Relaxed structures from a DFT study of a vacancy of P in free-standing monolayer phosphorene

They can include metastable forms and reference structures, such as a clean host or a free molecule. Learned potentials proposed many of the starting structures, and made any amorphous part.

A slab (P143, charge -1), relaxed in r2SCAN+rVV10:
143
Lattice="19.7268 0 0 0 27.5215 0 0 0 18" pbc="T T F"
P 3.423 26.893 7.707
P 1.5 2.611 7.899
P 4.848 2.668 7.923
P 8.149 2.706 7.922
P 19.661 4.164 7.945
P 16.329 4.317 7.921
P 5.073 25.436 7.855
P 1.668 25.568 7.873
P 6.631 27.001 7.867
P 11.446 2.733 7.953
P 14.737 2.783 7.954
P 17.947 2.783 7.966
P 3.148 4.065 8.043
P 6.485 4.159 7.967
P 9.786 4.186 7.966
P 13.073 4.219 7.977
P 11.452 7.331 8.04
P 14.733 7.325 8.045
P 6.649 22.459 8.042
P 8.314 25.581 7.958
P 11.608 25.633 8.013
P 9.932 27.075 7.951
P 13.238 27.124 8.006
P 1.607 7.281 8.065
P 4.868 7.281 8.063
P 8.162 7.305 8.055
P 18.043 7.28 8.063
P 19.689 8.747 8.099
P 3.24 8.759 8.099
P 6.508 8.756 8.098
P 9.799 8.786 8.088
P 13.095 8.807 8.084
P 16.408 8.763 8.093
P 1.629 11.88 8.146
P 4.914 11.887 8.149
P 8.198 11.89 8.144
P 11.488 11.888 8.145
P 14.783 11.879 8.141
P 18.071 11.877 8.143
P 4.98 21.011 8.088
P 8.299 21 8.099
P 11.593 21.048 8.122
P 1.663 21.055 8.111
P 14.877 21.096 8.148
P 18.12 21.071 8.143
P 0.029 22.541 8.115
P 3.338 22.488 8.06
P 9.931 22.491 8.067
P 13.22 22.541 8.114
P 16.515 22.576 8.135
P 14.936 25.702 8.092
P 0.269 27.262 8.098
P 13.141 13.349 8.161
P 16.43 13.347 8.161
P 19.714 13.348 8.163
P 3.271 13.352 8.165
P 6.557 13.358 8.163
P 9.846 13.358 8.161
P 1.657 16.465 8.167
P 4.948 16.463 8.164
P 8.244 16.462 8.166
P 11.538 16.463 8.169
P 14.82 16.465 8.172
P 18.1 16.467 8.172
P 0.017 17.936 8.162
P 3.304 17.931 8.152
P 6.599 17.928 8.151
P 9.894 17.928 8.159
P 13.182 17.935 8.161
P 16.461 17.937 8.169
P 16.542 27.24 8.183
P 18.271 25.888 8.286
P 1.207 1.186 9.68
P 3.263 0.184 9.752
P 6.526 0.334 9.948
P 4.816 1.74 9.945
P 9.839 0.406 10.021
P 8.146 1.828 9.986
P 11.456 1.899 10.034
P 18.127 2.064 10.015
P 5.018 24.815 10.011
P 1.739 24.872 10.021
P 13.154 0.49 10.062
P 14.751 1.998 10.063
P 3.207 4.9 10.126
P 6.508 4.929 10.074
P 19.676 4.902 10.07
P 9.8 4.968 10.071
P 13.083 5 10.082
P 16.357 4.966 10.057
P 1.579 6.388 10.128
P 4.852 6.378 10.125
P 8.141 6.414 10.114
P 18.04 6.392 10.128
P 11.432 6.453 10.104
P 14.733 6.464 10.113
P 6.649 23.34 10.102
P 3.357 23.375 10.116
P 9.935 23.373 10.131
P 8.28 24.822 10.072
P 11.567 24.86 10.12
P 16.487 0.655 10.197
P 16.41 9.548 10.199
P 19.697 9.544 10.201
P 3.256 9.552 10.202
P 6.536 9.555 10.199
P 9.824 9.564 10.194
P 13.111 9.566 10.192
P 1.612 11.018 10.222
P 4.897 11.027 10.224
P 8.178 11.029 10.219
P 11.468 11.039 10.222
P 14.769 11.023 10.217
P 18.057 11.017 10.22
P 0.035 18.787 10.242
P 3.319 18.785 10.228
P 6.613 18.777 10.229
P 9.913 18.772 10.239
P 13.201 18.789 10.241
P 4.97 20.25 10.199
P 8.268 20.24 10.208
P 1.679 20.259 10.212
P 11.554 20.252 10.222
P 14.843 20.264 10.239
P 18.119 20.256 10.237
P 0.095 23.412 10.184
P 13.228 23.411 10.182
P 16.53 23.447 10.214
P 14.868 24.899 10.182
P 0.002 14.166 10.257
P 3.288 14.172 10.257
P 6.576 14.175 10.255
P 9.865 14.171 10.254
P 13.157 14.162 10.255
P 16.443 14.162 10.256
P 1.645 15.641 10.257
P 4.933 15.645 10.256
P 8.224 15.644 10.257
P 11.517 15.636 10.257
P 14.802 15.634 10.259
P 18.087 15.635 10.26
P 16.476 18.784 10.251
P 18.194 24.91 10.293

A slab (P143, charge -1), relaxed in r2SCAN+rVV10:
143
Lattice="19.7268 0 0 0 27.5215 0 0 0 18" pbc="T T F"
P 1.238 2.225 7.49
P 18.145 2.718 7.551
P 16.337 26.891 7.566
P 0.069 4.133 7.686
P 14.669 25.477 7.73
P 18.05 25.515 7.662
P 19.416 27.331 7.669
P 14.789 2.678 7.763
P 16.454 4.102 7.832
P 13.082 22.472 7.849
P 16.379 22.494 7.848
P 11.421 25.613 7.845
P 13.104 27.031 7.78
P 11.509 2.713 7.938
P 13.163 4.163 7.912
P 18.14 7.246 7.933
P 14.781 16.453 7.947
P 18.073 16.454 7.95
P 3.268 17.926 7.949
P 6.544 17.926 7.949
P 9.832 17.92 7.942
P 13.128 17.918 7.93
P 16.426 17.923 7.923
P 19.714 17.925 7.933
P 11.431 21.014 7.888
P 14.742 21.012 7.868
P 1.608 21.081 7.892
P 4.851 21.114 7.922
P 8.133 21.069 7.913
P 18.06 21.065 7.872
P 9.8 22.507 7.879
P 3.212 22.59 7.886
P 6.505 22.563 7.911
P 19.696 22.551 7.863
P 8.141 25.671 7.899
P 4.816 25.769 7.922
P 9.812 27.117 7.895
P 3.209 27.308 7.944
P 11.556 7.277 8.041
P 14.856 7.261 7.98
P 0.083 8.684 8.033
P 13.211 8.731 8.026
P 16.501 8.727 7.993
P 1.663 11.843 8.031
P 4.946 11.848 8.049
P 18.108 11.849 8.002
P 8.242 11.863 8.03
P 11.531 11.865 8.014
P 14.82 11.857 8.002
P 0.023 13.317 8.004
P 3.3 13.315 8.022
P 6.585 13.322 8.021
P 9.883 13.335 8.003
P 13.177 13.331 7.994
P 16.465 13.322 7.991
P 1.63 16.454 7.964
P 4.908 16.452 7.973
P 8.188 16.454 7.969
P 11.482 16.451 7.956
P 1.438 25.969 7.971
P 6.527 27.178 7.984
P 8.209 2.77 8.092
P 9.884 4.189 8.07
P 1.732 7.212 8.1
P 8.278 7.291 8.107
P 3.33 8.725 8.11
P 6.629 8.753 8.092
P 9.92 8.756 8.065
P 5.019 2.781 8.205
P 6.612 4.278 8.184
P 4.987 7.276 8.166
P 3.297 4.064 8.559
P 18.553 1.255 9.225
P 2.009 2.519 9.508
P 16.549 0.243 9.598
P 14.945 1.761 9.785
P 17.983 24.846 9.796
P 13.251 0.327 9.868
P 0.072 4.781 9.899
P 16.508 4.837 9.945
P 13.088 23.316 9.927
P 16.376 23.33 9.922
P 19.653 23.425 9.933
P 11.454 24.795 9.937
P 14.725 24.786 9.865
P 9.925 0.364 10
P 3.203 0.674 9.995
P 11.604 1.804 9.982
P 13.234 4.923 10.026
P 18.171 6.28 9.958
P 14.904 6.357 10.04
P 14.802 15.655 10.046
P 3.246 18.794 10.023
P 6.52 18.797 10.021
P 9.812 18.774 10.018
P 13.115 18.767 10.006
P 16.414 18.786 9.996
P 19.695 18.798 10.005
P 11.463 20.234 9.991
P 14.756 20.242 9.974
P 1.607 20.269 9.99
P 4.878 20.272 10.011
P 8.171 20.253 10.005
P 18.05 20.265 9.972
P 9.796 23.342 9.961
P 6.477 23.411 9.99
P 3.151 23.488 9.955
P 8.166 24.83 9.978
P 4.836 24.906 9.985
P 1.504 24.969 9.99
P 6.638 0.331 10.121
P 8.277 1.823 10.133
P 11.62 6.425 10.118
P 0.026 9.538 10.118
P 16.482 9.544 10.088
P 9.916 9.601 10.143
P 13.201 9.57 10.11
P 1.651 11.031 10.13
P 14.849 11.029 10.092
P 18.119 11.017 10.091
P 8.27 11.076 10.13
P 11.567 11.058 10.11
P 3.283 14.181 10.096
P 6.573 14.182 10.095
P 9.866 14.187 10.08
P 13.158 14.187 10.07
P 16.444 14.181 10.068
P 19.724 14.18 10.081
P 1.638 15.651 10.065
P 4.926 15.651 10.073
P 8.215 15.653 10.067
P 11.51 15.655 10.055
P 18.083 15.653 10.05
P 5.053 1.852 10.222
P 9.948 4.99 10.164
P 1.613 6.386 10.196
P 8.339 6.503 10.21
P 3.318 9.587 10.181
P 6.625 9.609 10.169
P 4.963 11.064 10.155
P 6.649 5.091 10.282
P 5.058 6.64 10.311
P 3.441 5.158 10.51

A slab (P143, charge -1, net moment 2 μB), relaxed in r2SCAN+rVV10:
143
Lattice="19.7268 0 0 0 27.5215 0 0 0 18" pbc="T T F"
P 1.546 2.651 7.742
P 3.402 26.893 7.721
P 1.677 25.533 7.846
P 4.865 2.673 7.853
P 8.164 2.683 7.918
P 3.189 4.105 7.936
P 19.657 4.149 7.898
P 6.513 4.15 7.915
P 5.058 25.457 7.891
P 6.617 27.017 7.896
P 11.456 2.697 7.983
P 14.725 2.701 8.027
P 9.807 4.16 7.955
P 13.089 4.177 7.984
P 16.362 4.171 7.962
P 1.617 7.286 7.99
P 4.887 7.277 7.977
P 8.178 7.286 7.979
P 11.465 7.295 7.986
P 14.758 7.292 8.002
P 18.049 7.282 7.999
P 6.531 8.747 8.004
P 19.696 8.748 8.014
P 3.257 8.758 8.003
P 9.819 8.762 8.002
P 13.113 8.763 8.009
P 16.41 8.754 8.02
P 8.297 25.593 7.996
P 9.911 27.089 7.998
P 0.276 27.223 7.957
P 18.012 2.698 8.11
P 1.636 11.889 8.06
P 4.926 11.892 8.056
P 8.21 11.891 8.053
P 11.497 11.888 8.057
P 14.787 11.884 8.064
P 18.075 11.886 8.065
P 3.281 13.359 8.078
P 6.57 13.362 8.076
P 9.856 13.358 8.078
P 13.145 13.353 8.084
P 16.431 13.353 8.085
P 19.719 13.355 8.082
P 1.659 16.48 8.113
P 4.953 16.479 8.109
P 8.246 16.479 8.114
P 11.535 16.482 8.12
P 14.815 16.481 8.125
P 18.097 16.481 8.123
P 0.015 17.947 8.126
P 3.307 17.945 8.115
P 6.601 17.945 8.117
P 9.893 17.947 8.126
P 13.178 17.952 8.133
P 16.457 17.951 8.137
P 4.979 21.027 8.084
P 8.29 21.028 8.103
P 1.661 21.065 8.101
P 11.581 21.073 8.127
P 14.864 21.114 8.15
P 18.107 21.079 8.133
P 0.02 22.542 8.113
P 3.334 22.498 8.068
P 6.638 22.483 8.066
P 9.921 22.517 8.093
P 13.21 22.562 8.131
P 16.504 22.587 8.14
P 11.585 25.647 8.06
P 14.917 25.737 8.129
P 13.207 27.146 8.075
P 16.525 27.271 8.184
P 18.248 25.897 8.256
P 1.233 1.238 9.497
P 3.212 0.231 9.773
P 4.787 1.794 9.908
P 6.488 0.364 9.977
P 8.121 1.854 10.013
P 3.226 4.912 10.04
P 6.519 4.939 10.026
P 19.712 4.934 10.002
P 1.721 24.872 10.015
P 9.806 0.419 10.08
P 11.432 1.909 10.095
P 9.806 4.972 10.058
P 13.091 4.999 10.081
P 16.381 4.978 10.059
P 1.613 6.413 10.065
P 4.868 6.39 10.052
P 8.152 6.424 10.062
P 18.062 6.405 10.075
P 11.44 6.456 10.077
P 14.746 6.461 10.094
P 3.27 9.557 10.109
P 6.55 9.553 10.112
P 9.835 9.556 10.113
P 13.123 9.557 10.118
P 16.419 9.555 10.123
P 19.709 9.554 10.116
P 1.627 11.023 10.138
P 4.913 11.027 10.136
P 8.193 11.024 10.135
P 11.48 11.025 10.14
P 14.772 11.022 10.145
P 18.066 11.023 10.144
P 6.634 23.348 10.145
P 3.34 23.379 10.134
P 5 24.821 10.051
P 8.264 24.83 10.121
P 13.109 0.47 10.157
P 14.709 1.984 10.164
P 18.051 2.104 10.235
P 0.007 14.161 10.186
P 3.295 14.164 10.182
P 6.582 14.165 10.183
P 9.869 14.16 10.187
P 13.156 14.155 10.191
P 16.444 14.157 10.19
P 1.651 15.632 10.199
P 4.94 15.634 10.198
P 8.229 15.633 10.203
P 11.516 15.628 10.207
P 14.8 15.625 10.21
P 18.089 15.628 10.206
P 0.031 18.78 10.218
P 3.317 18.777 10.208
P 6.61 18.771 10.214
P 9.908 18.771 10.225
P 13.193 18.785 10.229
P 16.47 18.778 10.234
P 1.676 20.249 10.201
P 4.966 20.242 10.195
P 8.261 20.237 10.212
P 18.115 20.248 10.226
P 11.548 20.25 10.226
P 14.837 20.257 10.238
P 0.079 23.418 10.185
P 9.919 23.377 10.177
P 13.219 23.42 10.213
P 16.53 23.46 10.224
P 11.552 24.865 10.172
P 14.862 24.903 10.217
P 16.434 0.604 10.253
P 18.193 24.927 10.279

A slab (P143, charge -1), relaxed in HSE06:
143
Lattice="19.7035 0 0 0 27.4992 0 0 0 18" pbc="T T F"
P 3.42 26.876 7.717
P 5.071 25.424 7.857
P 1.664 25.557 7.88
P 6.626 26.988 7.887
P 1.494 2.602 7.951
P 4.839 2.663 7.97
P 8.135 2.705 7.966
P 11.428 2.737 7.991
P 14.718 2.792 7.987
P 17.917 2.791 7.993
P 6.471 4.153 8.012
P 9.768 4.185 8.006
P 13.052 4.222 8.012
P 19.639 4.159 7.987
P 16.306 4.326 7.953
P 11.435 7.313 8.049
P 4.977 21.011 8.025
P 8.292 20.999 8.035
P 3.337 22.487 8.02
P 6.644 22.458 7.999
P 9.923 22.488 8.024
P 8.309 25.572 7.96
P 11.6 25.628 8.018
P 9.924 27.067 7.971
P 13.225 27.121 8.031
P 3.14 4.056 8.091
P 1.603 7.259 8.083
P 4.86 7.263 8.08
P 8.147 7.288 8.067
P 14.713 7.306 8.055
P 18.021 7.259 8.08
P 3.232 8.739 8.097
P 6.496 8.739 8.093
P 16.388 8.741 8.083
P 19.665 8.726 8.094
P 9.783 8.767 8.078
P 13.078 8.787 8.071
P 1.626 11.859 8.095
P 4.907 11.865 8.096
P 8.188 11.868 8.089
P 11.474 11.866 8.087
P 14.765 11.857 8.085
P 18.049 11.855 8.09
P 3.266 13.331 8.094
P 6.548 13.337 8.09
P 9.834 13.336 8.085
P 13.125 13.328 8.084
P 16.41 13.325 8.087
P 19.69 13.327 8.093
P 1.656 16.453 8.078
P 4.943 16.451 8.073
P 8.234 16.451 8.072
P 11.525 16.453 8.072
P 14.804 16.454 8.076
P 18.081 16.455 8.08
P 0.019 17.925 8.074
P 3.301 17.92 8.064
P 6.591 17.918 8.061
P 9.882 17.918 8.066
P 13.167 17.925 8.068
P 16.444 17.927 8.077
P 11.583 21.044 8.057
P 1.663 21.054 8.052
P 14.862 21.092 8.085
P 18.102 21.07 8.083
P 0.031 22.541 8.075
P 13.208 22.538 8.07
P 16.497 22.573 8.094
P 14.924 25.702 8.102
P 0.278 27.254 8.136
P 16.526 27.238 8.215
P 18.252 25.885 8.304
P 1.213 1.17 9.715
P 3.261 0.165 9.763
P 6.52 0.319 9.964
P 9.829 0.401 10.037
P 4.81 1.722 9.976
P 8.135 1.818 10.014
P 18.103 2.078 10.035
P 1.742 24.837 10.006
P 5.016 24.782 9.994
P 13.139 0.495 10.081
P 11.44 1.9 10.058
P 14.732 2.008 10.085
P 6.497 4.937 10.102
P 19.647 4.903 10.097
P 9.784 4.977 10.095
P 13.064 5.008 10.102
P 16.333 4.97 10.077
P 1.572 6.391 10.143
P 4.843 6.386 10.139
P 8.128 6.424 10.126
P 18.016 6.396 10.142
P 11.415 6.462 10.113
P 14.713 6.472 10.121
P 9.903 18.748 10.138
P 0.037 18.763 10.145
P 3.317 18.762 10.132
P 6.607 18.754 10.131
P 13.187 18.763 10.14
P 1.679 20.235 10.131
P 4.967 20.226 10.115
P 8.26 20.215 10.123
P 11.542 20.225 10.135
P 3.357 23.34 10.078
P 6.647 23.306 10.061
P 9.929 23.338 10.089
P 0.097 23.377 10.146
P 13.216 23.376 10.14
P 8.277 24.788 10.052
P 11.558 24.825 10.101
P 16.465 0.666 10.223
P 3.203 4.907 10.156
P 3.251 9.564 10.174
P 6.527 9.567 10.169
P 9.811 9.575 10.16
P 13.093 9.575 10.157
P 16.388 9.556 10.163
P 19.673 9.553 10.171
P 1.607 11.029 10.171
P 4.889 11.039 10.172
P 8.168 11.04 10.164
P 11.454 11.048 10.164
P 14.75 11.031 10.16
P 18.033 11.025 10.166
P 0.002 14.163 10.165
P 3.285 14.169 10.165
P 6.569 14.171 10.162
P 9.854 14.168 10.157
P 13.141 14.16 10.157
P 16.423 14.16 10.16
P 1.643 15.635 10.157
P 4.928 15.639 10.155
P 8.215 15.639 10.152
P 11.503 15.632 10.15
P 14.784 15.63 10.153
P 18.065 15.631 10.157
P 16.458 18.759 10.152
P 14.827 20.236 10.152
P 18.099 20.23 10.153
P 16.511 23.411 10.174
P 14.852 24.864 10.165
P 18.174 24.869 10.283

A slab (P143, charge -2, net moment 1 μB), relaxed in r2SCAN+rVV10:
143
Lattice="19.7268 0 0 0 27.5215 0 0 0 18" pbc="T T F"
P 3.428 26.888 7.702
P 5.078 25.434 7.848
P 1.507 2.618 7.883
P 4.854 2.676 7.904
P 8.151 2.711 7.907
P 11.442 2.737 7.945
P 6.49 4.165 7.946
P 9.786 4.191 7.949
P 19.656 4.16 7.939
P 16.329 4.311 7.917
P 1.671 25.567 7.87
P 6.634 27 7.859
P 9.93 27.075 7.95
P 14.731 2.783 7.955
P 17.946 2.775 7.993
P 3.155 4.074 8.02
P 13.07 4.221 7.967
P 1.608 7.289 8.039
P 4.873 7.289 8.031
P 8.163 7.313 8.022
P 11.448 7.339 8.012
P 14.728 7.332 8.025
P 18.04 7.286 8.043
P 6.651 22.461 8.038
P 8.314 25.581 7.952
P 11.603 25.632 8.015
P 13.231 27.125 8.012
P 3.244 8.766 8.062
P 6.511 8.765 8.058
P 9.798 8.795 8.051
P 13.091 8.814 8.051
P 16.404 8.768 8.065
P 19.688 8.753 8.068
P 1.631 11.892 8.11
P 4.918 11.898 8.107
P 8.199 11.901 8.102
P 11.484 11.899 8.107
P 14.779 11.89 8.11
P 18.069 11.888 8.112
P 3.274 13.362 8.125
P 6.56 13.37 8.12
P 9.845 13.369 8.121
P 13.137 13.36 8.127
P 16.426 13.356 8.13
P 19.713 13.357 8.129
P 1.658 16.476 8.141
P 4.952 16.473 8.133
P 8.244 16.472 8.135
P 11.535 16.473 8.143
P 0.016 17.944 8.147
P 3.307 17.94 8.132
P 6.601 17.938 8.127
P 9.892 17.937 8.138
P 13.178 17.944 8.147
P 4.984 21.014 8.077
P 8.3 21.003 8.089
P 1.665 21.06 8.106
P 11.589 21.051 8.118
P 14.873 21.103 8.15
P 18.117 21.077 8.144
P 0.028 22.543 8.119
P 3.342 22.49 8.057
P 9.929 22.494 8.067
P 13.215 22.545 8.119
P 16.511 22.581 8.142
P 14.931 25.706 8.101
P 0.273 27.262 8.093
P 14.816 16.475 8.151
P 18.098 16.477 8.151
P 16.457 17.946 8.157
P 16.536 27.243 8.195
P 18.269 25.893 8.29
P 3.269 0.191 9.747
P 1.228 1.195 9.668
P 6.526 0.342 9.947
P 4.82 1.75 9.933
P 9.832 0.413 10.027
P 8.144 1.836 9.983
P 11.447 1.907 10.036
P 18.117 2.065 10.047
P 16.352 4.98 10.048
P 5.022 24.815 10.014
P 1.743 24.871 10.022
P 13.142 0.498 10.071
P 14.74 2.003 10.069
P 3.212 4.915 10.105
P 6.511 4.944 10.059
P 19.68 4.917 10.057
P 9.797 4.982 10.061
P 13.077 5.014 10.074
P 1.584 6.402 10.107
P 4.857 6.392 10.103
P 8.142 6.43 10.096
P 18.039 6.403 10.112
P 11.427 6.468 10.09
P 14.728 6.477 10.099
P 6.651 23.34 10.111
P 3.361 23.375 10.119
P 9.931 23.373 10.144
P 8.279 24.823 10.08
P 11.561 24.861 10.132
P 16.476 0.663 10.211
P 3.261 9.565 10.168
P 6.539 9.568 10.168
P 9.821 9.577 10.167
P 13.105 9.579 10.166
P 16.406 9.56 10.171
P 19.699 9.556 10.17
P 1.615 11.029 10.19
P 4.901 11.039 10.192
P 8.179 11.042 10.19
P 14.765 11.033 10.192
P 18.056 11.026 10.191
P 11.464 11.051 10.196
P 0.004 14.17 10.229
P 3.292 14.176 10.226
P 6.578 14.179 10.228
P 9.862 14.175 10.23
P 13.151 14.166 10.232
P 16.44 14.166 10.231
P 1.648 15.643 10.233
P 4.936 15.648 10.232
P 8.223 15.648 10.237
P 11.512 15.639 10.24
P 14.797 15.635 10.242
P 18.086 15.637 10.239
P 0.037 18.786 10.235
P 3.323 18.783 10.22
P 6.614 18.775 10.223
P 9.91 18.769 10.236
P 13.195 18.787 10.239
P 16.473 18.783 10.248
P 4.973 20.247 10.196
P 8.267 20.237 10.209
P 11.548 20.249 10.226
P 1.682 20.255 10.209
P 14.838 20.26 10.242
P 18.118 20.253 10.237
P 0.096 23.415 10.19
P 13.221 23.413 10.196
P 16.528 23.453 10.225
P 14.862 24.9 10.194
P 18.196 24.914 10.298

A slab (P143, charge -2, net moment 1 μB), relaxed in r2SCAN+rVV10:
143
Lattice="19.7268 0 0 0 27.5215 0 0 0 18" pbc="T T F"
P 1.675 2.647 7.822
P 18.038 2.664 7.803
P 0 4.098 7.833
P 4.944 2.723 7.886
P 8.222 2.727 7.892
P 11.499 2.729 7.89
P 14.778 2.731 7.88
P 3.281 4.174 7.903
P 6.582 4.198 7.912
P 9.86 4.199 7.912
P 13.137 4.202 7.907
P 16.434 4.191 7.888
P 3.326 27.05 7.938
P 6.569 27.053 7.936
P 9.867 27.072 7.938
P 13.166 27.055 7.938
P 1.644 7.281 7.981
P 4.929 7.298 7.988
P 8.22 7.319 7.978
P 11.502 7.32 7.976
P 14.793 7.301 7.984
P 18.081 7.282 7.979
P 0 8.748 8.013
P 3.281 8.758 8.017
P 6.567 8.775 8.012
P 9.861 8.791 8.004
P 13.155 8.777 8.01
P 16.444 8.759 8.015
P 8.219 11.889 8.046
P 11.506 11.889 8.046
P 8.221 21.039 8.043
P 11.513 21.041 8.044
P 6.585 22.516 8.039
P 9.866 22.505 8.027
P 13.148 22.519 8.042
P 4.945 25.554 7.981
P 8.225 25.604 7.979
P 11.511 25.605 7.981
P 14.794 25.56 7.99
P 16.41 27.061 7.956
P 1.644 11.883 8.053
P 4.932 11.884 8.051
P 14.795 11.884 8.051
P 18.082 11.883 8.053
P 0 13.35 8.063
P 3.287 13.352 8.061
P 6.574 13.354 8.057
P 9.863 13.357 8.054
P 13.152 13.354 8.057
P 16.439 13.351 8.061
P 1.643 16.48 8.065
P 4.93 16.475 8.06
P 8.219 16.468 8.056
P 11.511 16.468 8.056
P 14.799 16.475 8.061
P 18.086 16.48 8.065
P 3.288 17.947 8.06
P 6.577 17.939 8.054
P 9.865 17.934 8.054
P 13.153 17.94 8.054
P 16.441 17.947 8.06
P 0.001 17.951 8.064
P 1.627 21.117 8.071
P 4.917 21.078 8.052
P 14.816 21.082 8.054
P 18.103 21.118 8.073
P 0.001 22.61 8.107
P 3.284 22.567 8.068
P 16.45 22.571 8.072
P 1.503 25.844 8.138
P 18.234 25.856 8.161
P 0.008 0.051 8.521
P 1.482 1.572 9.783
P 18.236 1.61 9.766
P 19.723 4.865 9.948
P 3.328 0.422 9.976
P 6.571 0.438 10.003
P 9.864 0.427 10.011
P 13.158 0.445 10.003
P 16.405 0.449 9.987
P 4.939 1.917 9.977
P 8.221 1.889 9.984
P 11.505 1.892 9.983
P 14.783 1.93 9.974
P 3.286 4.929 10.011
P 16.434 4.932 10.002
P 6.582 4.978 10.026
P 9.861 4.986 10.029
P 13.14 4.981 10.022
P 1.617 6.366 10.037
P 18.105 6.367 10.035
P 4.919 6.422 10.063
P 14.803 6.426 10.059
P 8.218 6.453 10.059
P 11.504 6.455 10.057
P -0.001 9.553 10.114
P 3.286 9.56 10.12
P 6.577 9.57 10.122
P 9.862 9.576 10.12
P 13.147 9.571 10.121
P 16.439 9.559 10.119
P 1.64 11.027 10.136
P 4.928 11.034 10.139
P 8.218 11.044 10.14
P 11.507 11.044 10.14
P 14.797 11.034 10.138
P 18.085 11.026 10.135
P 3.286 18.785 10.149
P 6.573 18.773 10.149
P 4.933 20.248 10.146
P 8.225 20.231 10.148
P 11.506 20.232 10.148
P 14.798 20.249 10.147
P 6.589 23.355 10.128
P 9.867 23.354 10.119
P 13.145 23.357 10.133
P 4.953 24.832 10.105
P 8.229 24.824 10.097
P 11.504 24.826 10.099
P 14.781 24.835 10.113
P 0.001 14.178 10.156
P 3.289 14.178 10.156
P 6.576 14.177 10.158
P 9.864 14.176 10.159
P 13.151 14.176 10.158
P 16.439 14.177 10.156
P 1.645 15.647 10.157
P 4.933 15.647 10.157
P 8.22 15.646 10.159
P 11.508 15.645 10.159
P 14.795 15.646 10.158
P 18.083 15.647 10.157
P 0.002 18.792 10.152
P 9.866 18.758 10.155
P 13.159 18.773 10.15
P 16.445 18.785 10.15
P 1.646 20.26 10.152
P 18.085 20.259 10.153
P 0.005 23.442 10.197
P 3.283 23.392 10.157
P 16.45 23.394 10.162
P 1.664 24.904 10.169
P 18.071 24.904 10.186

A slab (P143, charge -2, net moment 1 μB), relaxed in r2SCAN+rVV10:
143
Lattice="19.7268 0 0 0 27.5215 0 0 0 18" pbc="T T F"
P 0.022 27.007 7.793
P 1.622 25.564 7.918
P 3.249 27.065 7.931
P 4.911 2.711 8.039
P 8.209 2.722 8.037
P 11.508 2.724 8.043
P 14.803 2.714 8.05
P 1.641 16.471 8.044
P 4.925 16.469 8.045
P 8.219 16.465 8.046
P 11.514 16.466 8.047
P 14.807 16.469 8.048
P 18.088 16.471 8.046
P 0.001 17.941 8.013
P 3.283 17.941 8.022
P 6.573 17.934 8.031
P 9.866 17.932 8.035
P 13.16 17.935 8.033
P 16.448 17.942 8.026
P 8.22 21.044 8.01
P 11.522 21.049 8.014
P 1.638 21.068 8.006
P 4.917 21.057 8.015
P 14.822 21.066 8.022
P 18.093 21.071 8.011
P 0.003 22.538 7.974
P 3.279 22.534 7.992
P 6.573 22.513 7.999
P 9.869 22.509 7.996
P 13.166 22.522 8.008
P 16.459 22.544 8.003
P 4.922 25.625 7.97
P 8.224 25.634 7.977
P 11.519 25.639 7.984
P 18.119 25.597 7.951
P 14.829 25.651 7.997
P 6.568 27.093 7.975
P 9.869 27.103 7.995
P 13.169 27.105 7.994
P 16.496 27.099 7.983
P 1.628 2.673 8.139
P 19.719 4.148 8.09
P 3.264 4.176 8.071
P 6.556 4.178 8.071
P 9.858 4.187 8.063
P 13.16 4.181 8.077
P 16.444 4.19 8.072
P 1.641 7.275 8.115
P 4.928 7.29 8.101
P 8.214 7.301 8.095
P 11.505 7.303 8.095
P 14.79 7.29 8.104
P 18.078 7.273 8.118
P 16.441 8.75 8.11
P 19.723 8.742 8.111
P 3.279 8.751 8.106
P 6.568 8.766 8.101
P 9.859 8.768 8.104
P 13.151 8.768 8.102
P 1.641 11.874 8.088
P 4.927 11.878 8.087
P 8.217 11.881 8.085
P 11.507 11.881 8.087
P 14.799 11.876 8.089
P 18.084 11.873 8.09
P -0.001 13.343 8.068
P 3.282 13.346 8.07
P 6.571 13.347 8.073
P 13.155 13.346 8.075
P 16.443 13.345 8.072
P 9.862 13.35 8.076
P 18.078 2.681 8.174
P 3.196 0.366 10.028
P 6.557 0.379 10.064
P 9.859 0.392 10.09
P 13.162 0.39 10.081
P 16.533 0.405 10.083
P 4.876 1.802 10.09
P 8.203 1.848 10.102
P 14.836 1.82 10.108
P 11.51 1.853 10.11
P 4.926 15.662 10.147
P 8.217 15.66 10.144
P 11.511 15.659 10.145
P 14.802 15.661 10.149
P 0.004 18.783 10.115
P 3.279 18.78 10.115
P 6.571 18.774 10.116
P 9.868 18.771 10.118
P 13.164 18.776 10.118
P 16.454 18.781 10.119
P 4.928 20.244 10.113
P 8.221 20.238 10.106
P 11.514 20.239 10.108
P 14.807 20.246 10.118
P 1.641 20.254 10.124
P 18.093 20.253 10.128
P 0.008 23.368 10.092
P 3.277 23.36 10.091
P 6.572 23.355 10.079
P 9.869 23.35 10.077
P 13.168 23.362 10.089
P 16.465 23.37 10.105
P 1.638 24.842 10.077
P 4.926 24.823 10.068
P 8.222 24.814 10.067
P 11.514 24.817 10.073
P 14.814 24.832 10.087
P 18.109 24.848 10.099
P 1.554 1.803 10.155
P 18.148 1.867 10.207
P 0 4.96 10.179
P 3.29 4.965 10.17
P 6.569 4.983 10.169
P 9.858 4.989 10.161
P 13.147 4.989 10.174
P 16.423 4.969 10.173
P 1.643 6.436 10.199
P 18.079 6.431 10.201
P 4.924 6.45 10.184
P 8.212 6.454 10.176
P 11.502 6.457 10.178
P 14.791 6.458 10.188
P -0.002 9.586 10.195
P 3.285 9.591 10.192
P 6.573 9.597 10.189
P 9.86 9.6 10.192
P 13.148 9.598 10.191
P 16.438 9.59 10.196
P 1.64 11.059 10.187
P 4.926 11.064 10.184
P 8.216 11.069 10.181
P 11.505 11.07 10.183
P 14.796 11.063 10.186
P 18.083 11.059 10.189
P 0.001 14.192 10.156
P 3.282 14.194 10.156
P 6.571 14.193 10.157
P 9.864 14.193 10.159
P 13.157 14.192 10.159
P 16.446 14.193 10.158
P 1.641 15.664 10.152
P 18.087 15.663 10.154
